Relaxed crystal structures

Ta3InC2S2 (R-3m), relaxed in r2SCAN:
{"group": "R-3m", "cell": {"a": 3.183, "c": 42.735}, "sites": [["Ta", "3a", 0, 0, 0], ["Ta", "6c", 0, 0, 0.2731], ["C", "6c", 0, 0, 0.363], ["S", "6c", 0, 0, 0.4319], ["In", "3b", 0, 0, 0.5]]}

K2AuHgC8 (P-6m2), relaxed in r2SCAN:
{"group": "P-6m2", "cell": {"a": 4.933, "c": 9.89}, "sites": [["K", "2g", 0, 0, 0.2892], ["Au", "1d", "1/3", "2/3", 0.5], ["Hg", "1f", "2/3", "1/3", 0.5], ["C", "1c", "1/3", "2/3", 0], ["C", "1e", "2/3", "1/3", 0], ["C", "3j", 0.1668, 0.8332, 0], ["C", "3j", 0.8332, 0.1668, 0]]}

Ba2PtAuC8 (P-6m2), relaxed in r2SCAN:
{"group": "P-6m2", "cell": {"a": 4.929, "c": 9.407}, "sites": [["Ba", "2g", 0, 0, 0.3012], ["Au", "1d", "1/3", "2/3", 0.5], ["Pt", "1f", "2/3", "1/3", 0.5], ["C", "1c", "1/3", "2/3", 0], ["C", "1e", "2/3", "1/3", 0], ["C", "3j", 0.1669, 0.8331, 0], ["C", "3j", 0.8331, 0.1669, 0]]}

Sr2PtAuC8 (P-6m2), relaxed in r2SCAN:
{"group": "P-6m2", "cell": {"a": 4.91, "c": 8.776}, "sites": [["Sr", "2g", 0, 0, 0.3004], ["Au", "1d", "1/3", "2/3", 0.5], ["Pt", "1f", "2/3", "1/3", 0.5], ["C", "1c", "1/3", "2/3", 0], ["C", "1e", "2/3", "1/3", 0], ["C", "3j", 0.1671, 0.8329, 0], ["C", "3j", 0.8329, 0.1671, 0]]}

Li2AgCdC8 (P-6m2), relaxed in r2SCAN:
{"group": "P-6m2", "cell": {"a": 4.923, "c": 7.03}, "sites": [["Li", "2g", 0, 0, 0.3056], ["Ag", "1d", "1/3", "2/3", 0.5], ["Cd", "1f", "2/3", "1/3", 0.5], ["C", "1c", "1/3", "2/3", 0], ["C", "1e", "2/3", "1/3", 0], ["C", "3j", 0.1671, 0.8329, 0], ["C", "3j", 0.833, 0.167, 0]]}

Ca2PtAuC8 (P-6m2), relaxed in r2SCAN:
{"group": "P-6m2", "cell": {"a": 4.894, "c": 8.09}, "sites": [["Ca", "2g", 0, 0, 0.3009], ["Au", "1d", "1/3", "2/3", 0.5], ["Pt", "1f", "2/3", "1/3", 0.5], ["C", "1c", "1/3", "2/3", 0], ["C", "1e", "2/3", "1/3", 0], ["C", "3j", 0.1672, 0.8328, 0], ["C", "3j", 0.8328, 0.1672, 0]]}
